Relaxed point defects in Ba3Y2MoO9 (Immm)

Each is one defect in a periodic cell, named by the atoms that it adds and removes. Nearby atoms may have rearranged, and its site needn't be the most stable one. Unless it was free, the lattice is the bulk crystal's, which may come from another functional.

One O vacancy (Ba12Mo4O35Y8, charge +2), loosely relaxed in r2SCAN:
59
Lattice="-3.0144 -4.2702 9.0351 3.0144 4.2702 9.0351 -6.0288 8.5403 0" pbc="T T T"
Ba -2.988 2.065 2.929
Ba -2.982 6.363 2.85
O -0.018 2.349 3.112
O -5.969 6.22 3.112
Y -5.984 8.567 3.113
O -4.519 4.229 4.192
O -1.297 4.3 4.46
O -1.758 0.017 4.594
O -4.672 8.549 5.293
O -3.051 1.928 5.942
Mo -2.914 8.541 5.865
Mo -3.042 0.01 6.02
Y -3.046 4.282 5.98
O -3.039 6.641 6.009
Ba -0.097 2.264 6.06
Ba -6.119 6.289 6.084
O -4.759 4.18 7.212
O 1.29 4.396 7.179
O -1.663 0 7.359
O -1.935 8.554 7.446
O -4.376 -0.015 7.474
O -1.722 4.145 7.646
O -7.783 4.384 7.697
O 0.449 1.981 8.674
O -5.661 6.567 8.788
Ba -3.158 -2.175 9.015
Ba -3.172 2.198 8.988
Y 0.045 4.181 9.008
O -0.024 6.397 9.04
Y -0.034 8.528 9.022
Y -0.169 0.029 9.133
O -6.045 2.127 9.068
Y -6.022 4.349 9.056
Ba -2.951 6.266 9.069
Ba -2.947 10.799 9.112
O -4.255 4.275 10.395
O -1.801 0.012 10.544
O 1.774 4.253 10.476
O -1.769 8.548 10.552
O -4.495 -0.025 10.754
O -1.225 4.111 10.821
O -4.486 8.593 10.79
O -7.215 4.38 10.989
Y -2.928 4.238 12.038
Ba -5.934 6.486 11.972
Mo -2.991 8.541 12.025
Mo -3.043 0.005 12.064
O -3.065 1.93 12.115
Ba 0.087 2.179 12.094
O -3.014 6.586 12.068
O -1.515 0.016 13.209
O -4.804 4.25 13.508
O -4.27 8.507 13.499
O -1.543 4.266 13.869
O -0.008 2.336 14.949
Y -0.002 0.001 15.022
O -6.027 6.179 14.995
Ba -2.946 2.066 15.105
Ba -2.948 6.486 15.085

One O vacancy (Ba12Mo4O35Y8, charge +1, atomic moments summing to 0.9 μB), loosely relaxed in r2SCAN:
59
Lattice="-3.0144 -4.2702 9.0351 3.0144 4.2702 9.0351 -6.0288 8.5403 0" pbc="T T T"
Ba -3.003 2.063 2.94
Ba -2.99 6.388 2.916
O -0.004 2.333 3.102
O -5.957 6.231 3.088
Y -5.977 8.564 3.111
O -4.522 4.224 4.188
O -1.288 4.27 4.458
O -1.759 0.01 4.586
O -4.698 8.549 5.276
O -3.045 1.917 5.93
Mo -2.947 8.541 5.912
Mo -3.04 0.008 6.021
Y -3.049 4.288 5.982
O -2.988 6.539 5.954
Ba -0.071 2.26 6.065
Ba -6.087 6.291 6.07
O -4.786 4.15 7.192
O 1.257 4.403 7.167
O -1.66 0.002 7.361
O -4.383 -0.008 7.475
O -1.929 8.557 7.485
O -1.739 4.112 7.668
O -7.805 4.414 7.724
O 0.451 1.975 8.693
O -5.632 6.569 8.746
Ba -3.172 -2.167 9.013
Ba -3.175 2.189 8.987
Y 0.034 4.177 9.012
Y -6.02 4.357 9.05
O -0.025 6.397 9.042
Y -0.047 8.538 9.036
Y -0.165 0.014 9.149
O -6.04 2.137 9.065
Ba -2.937 6.269 9.052
Ba -2.934 10.798 9.106
O -4.24 4.281 10.366
O -1.803 -0.019 10.531
O 1.771 4.262 10.469
O -1.763 8.553 10.552
O -4.499 -0.031 10.76
O -1.22 4.124 10.845
O -4.486 8.583 10.794
O -7.205 4.385 10.986
Mo -2.992 8.541 12.031
Mo -3.046 0.004 12.069
O -3.059 1.927 12.082
Ba 0.08 2.18 12.106
Y -2.968 4.243 12.057
Ba -5.933 6.46 12.056
O -3.006 6.594 12.06
O -1.521 0.035 13.201
O -4.763 4.252 13.514
O -4.258 8.552 13.495
O -1.536 4.263 13.861
O -5.973 6.284 14.933
Y -0.005 -0.006 15.028
O -0.009 2.346 14.951
Ba -2.995 2.097 15.095
Ba -2.993 6.454 15.074

One Ba vacancy (Ba11Mo4O36Y8, charge -2), loosely relaxed in r2SCAN:
59
Lattice="-3.0144 -4.2702 9.0351 3.0144 4.2702 9.0351 -6.0288 8.5403 0" pbc="T T T"
O 0.147 2.377 2.878
Ba -3.01 6.47 2.942
Ba -3.02 2.123 2.978
Y -0.01 0.071 3.102
O -6.171 6.209 3.184
O -1.5 4.188 4.14
O -4.738 4.276 4.43
O -4.195 8.533 4.517
O -1.561 0.04 4.846
O -2.888 6.577 5.772
Mo -2.996 -0.028 6.015
Y -2.935 4.199 5.973
Ba -6.005 6.271 6.03
Mo -3.012 8.515 6
O -3.214 1.899 6.104
O -7.366 4.262 7.209
O -4.517 -0.241 7.297
O -4.402 8.281 7.295
O -1.424 4.531 7.383
O -4.387 4.532 7.525
O -1.729 8.444 7.518
O -1.838 -0.017 7.553
O 1.74 4.525 7.683
Y -0.009 0.048 8.878
O -5.81 2.116 8.866
Ba -3.012 -2.137 9.048
Ba -3.059 2.144 9.031
Y 0.014 4.24 9.02
Y -6.056 4.296 9.016
Ba -2.935 6.311 9
Ba -3.033 10.695 9.012
O -6.275 6.485 9.244
O 0.344 2.089 9.256
O -0.174 6.435 9.365
O -1.73 4.015 10.43
O -4.278 0.044 10.514
O -7.766 4.02 10.46
O -4.263 8.462 10.562
O -1.611 0.221 10.669
O -4.755 4.344 10.825
O -1.589 8.768 10.75
O 1.292 4.374 10.91
Ba -6.035 6.428 11.949
Mo -3.007 0.015 12.013
Ba -0.034 2.193 11.953
O -2.861 6.598 12.021
Mo -3.036 8.547 12.013
Y -3.031 4.27 12.081
O -3.162 1.974 12.168
O -4.508 8.394 13.252
O -1.671 0.104 13.359
O -1.283 4.257 13.604
O -4.45 4.351 13.899
O 0.068 2.3 14.923
Y -0.073 -0.06 15.024
Ba -3.011 2.07 15.053
O -6.005 6.151 15.114
Ba -3.014 6.434 15.103
Y -3.017 4.253 18.028

One interstitial O atom (Ba12Mo4O37Y8, charge -2), loosely relaxed in r2SCAN:
61
Lattice="-3.0144 -4.2702 9.0351 3.0144 4.2702 9.0351 -6.0288 8.5403 0" pbc="T T T"
Y -2.991 4.267 0.045
O 0.2 2.333 2.921
Ba -2.953 6.354 2.949
Ba -2.972 2.143 2.985
Y -6.018 8.527 3.043
O -6.256 6.198 3.116
O -1.46 4.131 4.309
O -4.661 4.358 4.293
O -1.646 0.173 4.638
O -4.361 8.476 4.62
Y -3.009 4.288 5.884
O -2.827 6.613 5.869
O -3.25 1.93 5.976
Ba -0.038 2.217 6.023
Mo -3.033 8.53 6.049
Mo -3.024 0.012 6.056
Ba -6.056 6.39 6.148
O -1.625 0.104 7.293
O -7.495 4.191 7.279
O -4.367 8.347 7.338
O -4.362 -0.218 7.362
O -1.507 4.038 7.37
O -4.475 4.602 7.439
O -1.701 8.686 7.404
O 1.59 4.436 7.483
O -5.751 2.098 8.734
Ba -3.101 2.39 8.946
O -0.351 6.445 8.869
Ba -3.082 -2.296 9.001
O 0.271 2.064 8.967
Y -6.077 4.265 8.985
Y -0.022 4.266 9
Ba -3.063 6.377 9.027
Ba -3.095 10.694 8.976
O -6.335 6.459 9.061
Y -0.312 0.036 9.337
O -2.502 0.097 9.927
O -7.622 3.923 10.527
O -1.557 4.084 10.568
O -4.56 4.344 10.617
O 1.467 4.467 10.641
O -4.27 8.415 10.554
O -1.654 8.775 10.626
O -4.694 -0.134 10.843
O -0.869 0.063 11.546
Mo -2.866 0 11.869
O -3.104 1.894 12.031
Ba -5.989 6.228 12.036
O -2.824 6.593 11.999
Mo -3.053 8.55 11.987
Ba 0.026 2.396 12.062
Y -3.01 4.287 12.09
O -4.406 8.323 13.298
O -1.964 0.042 13.664
O -1.392 4.161 13.69
O -4.584 4.403 13.746
Y -0.061 0.008 14.898
O 0.178 2.333 14.888
O -6.194 6.211 14.982
Ba -3.042 2.046 15.065
Ba -3.073 6.457 15.077

One interstitial O atom (Ba12Mo4O37Y8, charge -1, atomic moments summing to 0.9 μB), loosely relaxed in r2SCAN:
61
Lattice="-3.0144 -4.2702 9.0351 3.0144 4.2702 9.0351 -6.0288 8.5403 0" pbc="T T T"
Y -3.009 4.275 0.035
O 0.188 2.333 2.93
Ba -2.994 6.398 2.933
Ba -3.006 2.122 2.957
O -6.236 6.203 3.118
Y -6.025 8.542 3.058
O -1.444 4.129 4.272
O -4.703 4.33 4.318
O -4.364 8.472 4.628
O -1.643 0.168 4.655
Y -3.014 4.288 5.882
O -2.849 6.608 5.869
O -3.227 1.935 5.993
Ba -0.032 2.194 6.047
Mo -3.02 0.012 6.06
Ba -6.05 6.373 6.111
Mo -3.037 8.527 6.054
O -1.622 0.099 7.32
O -1.49 4.082 7.345
O -7.482 4.192 7.27
O -4.349 -0.204 7.387
O -4.458 4.568 7.444
O -4.399 8.357 7.35
O -1.714 8.65 7.421
O 1.601 4.454 7.495
O -5.752 2.1 8.745
O 0.271 2.081 8.916
Ba -3.086 2.395 8.939
O -0.328 6.445 8.917
Ba -3.056 -2.311 9.005
Y -6.067 4.258 8.979
Y -0.023 4.271 8.997
Ba -3.041 6.362 9.019
Ba -3.065 10.713 8.98
O -6.313 6.44 9.067
Y -0.164 0.016 9.187
O -2.427 0.088 10.03
O -7.616 3.958 10.537
O -4.278 8.442 10.526
O -1.561 4.091 10.573
O -4.582 4.314 10.647
O -1.653 8.76 10.643
O 1.452 4.437 10.656
O -4.649 -0.116 10.8
O -0.985 0.086 11.423
Mo -2.963 -0.008 11.957
Ba -5.995 6.231 12.017
O -2.864 6.596 11.992
Mo -3.058 8.553 11.982
O -3.107 1.896 12.062
Ba 0.032 2.396 12.053
Y -3.014 4.273 12.102
O -4.466 8.354 13.249
O -1.928 0.027 13.642
O -1.388 4.189 13.702
O -4.602 4.397 13.753
Y -0.055 0.002 14.905
O 0.162 2.338 14.895
O -6.196 6.201 15.003
Ba -3.032 2.057 15.102
Ba -3.068 6.452 15.074

One interstitial Ba atom (Ba13Mo4O36Y8, charge +2), loosely relaxed in r2SCAN:
61
Lattice="-3.0144 -4.2702 9.0351 3.0144 4.2702 9.0351 -6.0288 8.5403 0" pbc="T T T"
Ba -2.929 2.117 2.93
O 0.115 2.419 2.905
Ba -2.969 6.465 3.002
O -6.236 6.165 3.13
Y -6.007 8.466 3.147
O -4.618 4.435 4.295
O -1.199 4.212 4.577
O -1.524 0.115 4.725
O -4.418 8.418 4.727
O -3.112 2.05 5.821
Mo -3.017 0.107 5.885
Y -3.017 4.359 5.946
O -2.818 6.654 5.885
Mo -3.023 8.543 5.993
Ba -0.016 2.205 6.121
Ba -6.084 6.392 6.133
O -4.554 0.102 7.045
O 1.451 4.198 7.307
O -1.703 0.339 7.361
O -7.472 3.891 7.366
O -4.418 8.379 7.435
O -1.563 4.369 7.514
O -4.491 4.631 7.459
O -1.74 8.641 7.485
Ba -2.89 -3.499 9.036
Ba -3.269 -0.662 9.037
Y -0.023 -0.025 9.037
O -5.464 2.071 9.001
O 0.116 2.119 9.017
Ba -2.862 2.575 9.024
Y -5.928 4.203 9.032
Y 0.003 4.344 9.035
Ba -3.019 6.361 9.044
O 0.349 6.572 9.047
Y -0.209 8.656 9.043
Ba -3.233 10.391 9.033
O -6.67 6.428 9.051
O -1.571 4.341 10.548
O -4.511 4.602 10.63
O -4.412 8.393 10.624
O -1.738 8.673 10.599
O -1.708 0.36 10.704
O -7.488 3.849 10.684
O 1.447 4.179 10.76
O -4.555 0.133 11.01
Ba -0.021 2.198 11.944
Ba -6.086 6.398 11.939
Y -3.016 4.355 12.124
Mo -3.027 8.539 12.081
Mo -3.02 0.109 12.183
O -2.806 6.652 12.152
O -3.106 2.046 12.284
O -1.531 0.076 13.34
O -4.434 8.379 13.324
O -1.183 4.243 13.475
O -4.602 4.451 13.794
Y -6.004 8.479 14.917
O -6.225 6.167 14.981
Ba -2.949 2.108 15.144
O 0.123 2.416 15.112
Ba -2.972 6.467 15.075

One interstitial Y atom (Ba12Mo4O36Y9, charge +3), loosely relaxed in r2SCAN:
61
Lattice="-3.0144 -4.2702 9.0351 3.0144 4.2702 9.0351 -6.0288 8.5403 0" pbc="T T T"
O -1.008 0.592 1.408
O -6.15 6.189 2.845
Ba -2.902 2.119 2.919
Ba -3.047 6.483 3.024
Y -6.03 8.324 3.211
O 0.256 2.428 3.549
O -1.443 4.422 4.321
O -4.62 4.516 4.306
O -1.732 0.145 4.508
O -4.504 8.217 4.886
O -3.12 2.003 5.766
Mo -3.022 0.103 5.894
Y -3.041 4.273 6.035
Ba -6.115 6.242 6.124
Mo -3.042 8.467 6.076
Ba -0.03 2.122 6.181
O -2.829 6.561 6.155
O 1.357 4.232 7.208
O -1.7 0.159 7.292
O -4.379 0.105 7.383
O -4.686 4.316 7.36
O -1.619 8.723 7.396
O -7.69 4.04 7.499
O -4.306 8.44 7.53
O -1.636 3.984 7.617
Ba -3.491 -2.242 8.116
O -0.122 6.437 8.75
Y -5.987 0.02 9.028
Ba -3.041 2.143 9.01
Y 0.048 4.235 9.045
Ba -2.867 6.348 9.007
O -6.723 6.427 8.982
Ba -3.017 10.648 8.989
Y -6.041 4.276 9.083
Y -5.994 8.489 9.085
O 0.283 2.059 9.224
O -5.875 2.119 9.377
O -4.324 4.657 10.475
Y -2.255 -2.169 10.553
O -4.065 -0.43 10.633
O -4.299 8.268 10.666
O -1.591 8.463 10.661
O -1.483 -0.057 10.828
O -1.189 4.285 10.848
O -7.278 4.489 11.037
O -3.193 1.987 11.826
Ba 0.026 2.095 11.99
Y -2.919 4.282 12.041
Mo -2.926 8.487 12.018
Mo -3.031 0.172 12.192
Ba -5.608 6.3 12.174
O -2.833 6.598 12.29
O -1.67 0.444 13.391
O -4.347 8.524 13.373
O -4.711 4.191 13.685
O -1.528 4.207 13.825
O 0.135 2.405 14.802
O -6.178 6.119 14.88
Y -6.029 8.35 14.898
Ba -3.143 2.204 15.058
Ba -2.972 6.443 15.141

One interstitial Y atom (Ba12Mo4O36Y9, charge +2, atomic moments summing to 0.9 μB), loosely relaxed in r2SCAN:
61
Lattice="-3.0144 -4.2702 9.0351 3.0144 4.2702 9.0351 -6.0288 8.5403 0" pbc="T T T"
O -1.016 0.572 1.372
Ba -2.89 2.129 2.933
O -6.15 6.197 2.852
Ba -3.023 6.477 3.033
Y -6.022 8.367 3.202
O 0.189 2.282 3.547
O -4.623 4.516 4.315
O -1.511 4.419 4.358
O -1.755 0.097 4.507
O -4.487 8.229 4.878
O -3.125 1.99 5.775
Mo -3.025 0.105 5.888
Y -3.036 4.276 6.037
Ba -6.108 6.263 6.116
Mo -3.029 8.48 6.076
Ba -0.014 2.138 6.168
O -2.831 6.576 6.169
O 1.359 4.245 7.21
O -1.702 0.138 7.281
O -4.385 0.096 7.385
O -4.702 4.344 7.355
O -1.623 8.743 7.401
O -7.678 4.03 7.508
O -4.312 8.448 7.522
O -1.637 3.982 7.626
Ba -3.495 -2.231 8.125
O -0.133 6.442 8.737
Y -5.982 0.024 9.021
Ba -2.86 6.349 9.002
O -6.71 6.431 8.961
Ba -3.01 10.669 8.991
Ba -3.023 2.123 9.053
Y 0.051 4.244 9.051
Y -6.04 4.293 9.088
Y -5.985 8.489 9.081
O 0.288 2.067 9.214
O -5.858 2.129 9.364
Y -2.254 -2.117 10.55
O -4.325 4.668 10.482
O -4.103 -0.424 10.612
O -4.287 8.269 10.663
O -1.572 8.477 10.671
O -1.442 -0.034 10.762
O -1.185 4.297 10.852
O -7.272 4.508 11.022
O -3.199 2.04 11.879
Ba -0.008 2.068 11.992
Y -2.926 4.272 12.046
Mo -2.92 8.498 12.022
Mo -3.041 0.131 12.199
Ba -5.591 6.309 12.189
O -2.828 6.61 12.293
O -1.651 0.317 13.379
O -4.341 8.522 13.378
O -4.702 4.222 13.695
O -1.524 4.188 13.825
O 0.105 2.361 14.811
O -6.181 6.139 14.883
Y -6.013 8.378 14.904
Ba -3.147 2.168 15.012
Ba -2.972 6.441 15.151

One interstitial Mo atom (Ba12Mo5O36Y8, charge +6), loosely relaxed in r2SCAN:
61
Lattice="-3.0144 -4.2702 9.0351 3.0144 4.2702 9.0351 -6.0288 8.5403 0" pbc="T T T"
O -0.703 0.968 1.495
O -6.141 6.252 2.772
Ba -2.993 2.151 2.889
Ba -3.084 6.498 3.032
Y -6.03 8.302 3.343
O 0.6 2.216 3.537
O -1.417 4.273 4.209
O -4.626 4.551 4.284
O -1.774 0.166 4.452
O -4.499 8.215 4.865
O -3.098 2 5.805
Mo -3.064 0.092 5.873
Y -3.08 4.29 5.983
Ba -6.135 6.194 6.063
O -2.833 6.553 6.116
Mo -3.037 8.454 6.063
Ba -0.053 2.086 6.199
O -1.706 0.057 7.289
O 1.417 4.136 7.306
O -4.422 0.129 7.36
O -4.665 4.351 7.408
O -1.65 8.686 7.419
O -1.625 4.036 7.531
O -7.638 4.149 7.473
O -4.367 8.383 7.515
Ba -3.486 -2.176 8.141
Ba -3.087 2.178 8.839
O -0.083 6.437 8.865
Ba -3.069 10.609 8.906
Y -0.065 4.223 8.956
Ba -2.879 6.355 8.976
Y -6.02 8.476 9.048
Y -6.051 4.265 9.072
O 0.13 2.008 9.218
O -7.081 6.408 9.296
O -5.903 2.152 9.404
O -4.39 4.689 10.496
O -3.779 -0.675 10.639
O -4.304 8.307 10.635
O -1.581 8.525 10.656
Mo -2.214 -2.211 10.772
O -1.146 4.252 10.864
O -1.41 -0.363 10.975
O -7.312 4.711 11.091
O -3.207 1.958 11.69
Ba 0.06 2.075 12.002
Y -2.914 4.311 12.008
Mo -2.931 8.516 11.974
Mo -3.015 0.25 12.156
O -2.792 6.63 12.229
Ba -5.49 6.352 12.274
O -1.729 0.43 13.397
O -4.324 8.572 13.357
O -4.708 4.17 13.699
O -1.551 4.235 13.801
O 0.071 2.416 14.764
O -6.158 6.101 14.933
Y -6.033 8.375 14.915
Ba -3.147 2.233 15.105
Ba -2.975 6.45 15.096
Y -3.064 4.32 17.983

One interstitial Mo atom (Ba12Mo5O36Y8, charge +5, atomic moments summing to 0.9 μB), loosely relaxed in r2SCAN:
61
Lattice="-3.0144 -4.2702 9.0351 3.0144 4.2702 9.0351 -6.0288 8.5403 0" pbc="T T T"
O -0.693 0.879 1.462
O -6.143 6.243 2.815
Ba -2.95 2.145 2.887
Ba -3.079 6.495 3.042
Y -6.026 8.35 3.303
O 0.4 2.264 3.499
O -1.454 4.317 4.22
O -4.632 4.548 4.307
O -1.781 0.144 4.459
O -4.489 8.229 4.863
O -3.12 2.002 5.788
Mo -3.058 0.095 5.877
Y -3.077 4.287 6.003
Ba -6.137 6.213 6.064
O -2.816 6.561 6.123
Mo -3.035 8.464 6.068
Ba -0.031 2.105 6.161
O -1.708 0.1 7.282
O 1.409 4.14 7.312
O -4.43 0.143 7.354
O -4.661 4.383 7.413
O -1.647 8.709 7.421
O -1.625 4.012 7.547
O -7.625 4.083 7.48
O -4.352 8.391 7.517
Ba -3.534 -2.163 8.158
O -0.12 6.441 8.839
Ba -3.081 2.154 8.885
Ba -3.065 10.637 8.93
Y -0.053 4.217 8.973
Ba -2.888 6.364 8.987
Y -6.053 4.269 9.082
Y -6.016 8.479 9.065
O 0.16 2.014 9.239
O -7.009 6.418 9.196
O -5.867 2.147 9.414
O -4.377 4.693 10.494
O -3.819 -0.611 10.602
O -4.29 8.303 10.639
Mo -2.183 -2.194 10.671
O -1.565 8.524 10.674
O -1.364 -0.333 10.944
O -1.153 4.268 10.864
O -7.298 4.686 11.069
O -3.147 1.925 11.735
Ba 0.032 2.065 12.02
Y -2.92 4.301 12.004
Mo -2.933 8.511 11.988
Mo -3.02 0.17 12.162
O -2.808 6.624 12.243
Ba -5.562 6.349 12.264
O -1.712 0.348 13.412
O -4.337 8.558 13.363
O -4.693 4.177 13.703
O -1.549 4.213 13.801
O 0.084 2.406 14.791
O -6.155 6.111 14.925
Y -6.025 8.391 14.948
Ba -3.141 2.209 15.073
Ba -2.978 6.45 15.091
Y -3.06 4.325 17.993

O in place of one Ba atom (Ba11Mo4O37Y8, charge -2), loosely relaxed in r2SCAN:
60
Lattice="-3.0144 -4.2702 9.0351 3.0144 4.2702 9.0351 -6.0288 8.5403 0" pbc="T T T"
O 0.11 2.39 2.831
Ba -3.021 6.465 2.935
Ba -3.012 2.123 2.977
Y -0.015 0.075 3.089
O -6.122 6.22 3.181
O -1.477 4.201 4.142
O -4.714 4.225 4.408
O -4.216 8.609 4.516
O -1.59 0.003 4.791
O -2.983 6.595 5.705
Mo -2.985 -0.031 6.021
Y -2.9 4.225 5.973
Ba -6 6.286 5.995
Mo -3.016 8.519 5.985
O -3.124 1.884 6.142
O -7.376 4.34 7.202
O -4.498 -0.196 7.309
O -4.383 8.296 7.309
O -1.44 4.77 7.353
O -1.814 -0.245 7.47
O -4.383 4.47 7.507
O -1.709 8.389 7.468
O 1.747 4.483 7.683
O -0.478 2.127 8.236
O -5.999 2.111 8.795
Y -0.015 0.022 8.885
Ba -3.018 -2.184 9.047
Y -6.04 4.302 8.993
Y -0.012 4.296 8.976
Ba -2.941 6.334 8.985
Ba -2.884 10.735 8.955
Ba -3.104 2.168 9.062
O -6.216 6.48 9.242
O 0.514 2.108 9.363
O -0.16 6.443 9.392
O -1.684 3.983 10.441
O -4.299 0.098 10.511
O -7.733 4.082 10.465
O -1.615 0.243 10.626
O -4.265 8.512 10.557
O -1.593 8.752 10.724
O -4.713 4.257 10.769
O 1.306 4.364 10.871
Mo -3 0.025 12.001
Ba -0.045 2.233 12.03
Ba -6.032 6.407 11.951
O -2.904 6.598 11.962
Mo -3.028 8.56 11.998
Y -3.015 4.284 12.068
O -3.114 1.977 12.182
O -4.493 8.406 13.244
O -1.652 0.047 13.318
O -1.31 4.334 13.602
O -4.483 4.358 13.835
O -0.054 2.28 14.827
Y -0.079 -0.046 15.004
Ba -3 2.154 15.013
O -5.966 6.161 15.126
Ba -3.006 6.45 15.063
Y -2.997 4.239 18.017

O in place of one Ba atom (Ba11Mo4O37Y8, charge -4), loosely relaxed in r2SCAN:
60
Lattice="-3.0144 -4.2702 9.0351 3.0144 4.2702 9.0351 -6.0288 8.5403 0" pbc="T T T"
Ba -3.061 2.112 2.891
O 0.071 2.362 2.932
Ba -3.014 6.376 3.022
Y -0.002 0.056 3.1
O -5.933 6.238 3.066
O -1.406 4.226 4.291
O -4.113 8.666 4.374
O -4.67 4.242 4.458
O -1.492 -0.28 4.914
O -3.198 1.714 5.714
O -3.108 6.73 5.829
Mo -3.037 -0.123 5.969
Ba -5.833 6.221 6.043
Mo -3.031 8.592 5.952
Y -2.449 3.764 6.319
O -4.502 8.664 7.141
O -4.691 -0.031 7.18
O -7.267 4.284 7.161
O -1.342 5.149 7.41
O -2.129 -0.166 7.575
O -4.214 4.167 7.595
O -1.833 8.525 7.559
O -1.262 2.453 7.691
O 1.828 4.229 7.763
Y -0.217 0.403 8.594
Y -0.066 4.08 8.922
Ba -3.026 6.344 8.948
O -5.991 6.643 8.875
Y -6.041 4.364 9.002
Y -0.053 8.484 8.954
Ba -3.142 -2.229 9.054
O -6.02 2.13 9.102
Ba -2.942 10.719 9.059
Ba -3.266 2.14 9.277
O 0.182 6.408 9.29
O 0.632 2.016 9.596
O -1.764 4.189 10.383
O -7.788 4.348 10.38
O -4.35 0.009 10.618
O -1.65 0.144 10.63
O -4.096 8.354 10.63
O -4.776 4.384 10.824
O -1.473 8.562 10.789
O 1.271 4.352 10.967
Ba -6.028 6.529 11.83
Mo -3.013 -0.02 12.028
Ba 0.041 2.152 12.026
O -3.156 1.969 12.091
Y -3.032 4.301 12.088
Mo -2.951 8.544 12.066
O -2.912 6.556 12.208
O -1.62 0.071 13.318
O -4.456 8.601 13.262
O -1.271 4.055 13.479
O -4.4 4.267 13.908
Ba -2.965 2.194 14.934
O -5.829 6.247 14.905
O -0.184 2.201 15.012
Y -6.071 8.467 15.029
Ba -2.946 6.46 15.068

O in place of one Ba atom (Ba11Mo4O37Y8, charge +1, atomic moments summing to 0.9 μB), loosely relaxed in r2SCAN:
60
Lattice="-3.0144 -4.2702 9.0351 3.0144 4.2702 9.0351 -6.0288 8.5403 0" pbc="T T T"
Y -2.996 4.238 0.031
O 0.11 2.379 2.904
Ba -3 6.499 3.006
Ba -3.038 2.133 3.087
Y 0.025 0.089 3.163
O -6.029 6.222 3.206
O -1.523 4.214 4.149
O -4.765 4.24 4.5
O -4.219 8.401 4.624
O -1.611 -0.047 4.827
Y -3.057 4.281 5.909
O -3.177 1.907 6.017
O -2.819 6.488 5.999
Mo -2.999 0.019 6.071
Ba -6.046 6.407 6.077
Mo -2.991 8.561 6.072
O -0.523 2.634 6.903
O -0.989 3.927 7.052
O -7.294 4.283 7.195
O -4.509 -0.108 7.342
O -4.35 8.361 7.377
O -1.818 -0.06 7.541
O -1.683 8.534 7.5
O -4.142 4.332 7.718
O 1.847 4.344 7.874
O -0.116 2.203 8.144
Y -0.012 0.03 9.018
O -6.037 2.104 8.97
Y -5.997 4.3 9.026
O -0.321 6.376 9.015
Ba -2.905 -2.128 9.066
Ba -3.17 2.107 9.102
O -6.099 6.523 9.057
Ba -3.056 6.46 9.055
Ba -2.822 10.76 9.066
Y 0.101 4.348 9.209
O -1.673 3.925 10.397
O -4.284 -0.025 10.531
O -7.704 4.225 10.512
O -4.323 8.743 10.542
O -1.542 0.234 10.674
O -4.727 4.33 10.825
O -1.585 8.633 10.795
O 1.292 4.211 10.954
Ba -6.043 6.378 12.027
O -2.988 6.642 11.982
Mo -3.052 8.599 12.047
Mo -3.023 0.014 12.076
O -3.137 1.953 12.135
Y -3.013 4.276 12.061
Ba -0.048 2.18 12.217
O -4.531 8.463 13.246
O -1.694 0.082 13.402
O -1.34 4.254 13.631
O -4.493 4.275 13.851
O -0.058 2.289 14.98
Y -0.063 -0.034 15.09
Ba -2.978 2.246 15.053
O -5.969 6.161 15.059
Ba -3.038 6.382 15.103

O in place of one Y atom (Ba12Mo4O37Y7, charge +1), loosely relaxed in r2SCAN:
60
Lattice="-3.0144 -4.2702 9.0351 3.0144 4.2702 9.0351 -6.0288 8.5403 0" pbc="T T T"
O -4.839 8.314 1.655
O -6.029 8.12 2.504
O -0.012 2.471 2.768
Ba -3.036 6.401 2.946
Ba -2.772 1.929 3.013
O -6.014 6.757 2.986
O -4.718 4.388 4.261
O -1.363 4.161 4.372
O -1.724 0.13 4.776
O -4.35 8.661 4.8
O -2.987 6.58 5.799
Y -3.033 4.232 5.942
Ba -6.061 6.455 5.873
Mo -3.052 -0.029 6.018
Ba 0.001 2.073 5.973
Mo -3.006 8.468 6.015
O -3.073 1.999 6.155
O -1.674 -0.102 7.435
O 1.482 4.394 7.392
O -7.55 4.529 7.408
O -4.555 4.509 7.428
O -4.397 -0.061 7.496
O -1.591 4.469 7.511
O -1.644 8.335 7.486
O -4.363 8.355 7.455
O -6.163 2.1 8.882
O 0.14 2.089 8.885
Ba -3.071 6.291 8.94
Ba -3.044 10.55 8.907
Ba -3.032 -2.195 8.954
Y -0.051 -0.032 9.016
Ba -3.059 2.125 9
Y -6.03 4.293 8.951
Y -0.044 4.255 8.966
Y -0.004 8.485 9.062
O 0.251 6.385 9.42
O -6.182 6.419 9.476
O -1.69 0.282 10.625
O -4.41 0.287 10.708
O 1.846 4.02 10.698
O -4.612 4.103 10.68
O -4.338 8.632 10.681
O -1.714 8.608 10.691
O -1.34 4.157 10.772
Mo -3.015 0.016 11.998
Ba 0 2.109 11.983
O -3.078 6.503 12.039
Mo -3.036 8.279 11.989
Y -3.014 4.149 12.105
Ba -6.291 6.194 12.066
O -2.985 1.984 12.364
O -1.575 -0.133 13.316
O -4.33 8.718 13.296
O -4.603 4.359 13.789
O -1.466 4.433 13.817
O -0.096 2.357 14.874
Y -6.036 8.502 14.991
Ba -3.022 2.05 15.079
O -5.943 6.213 15.191
Ba -3.034 6.326 15.203
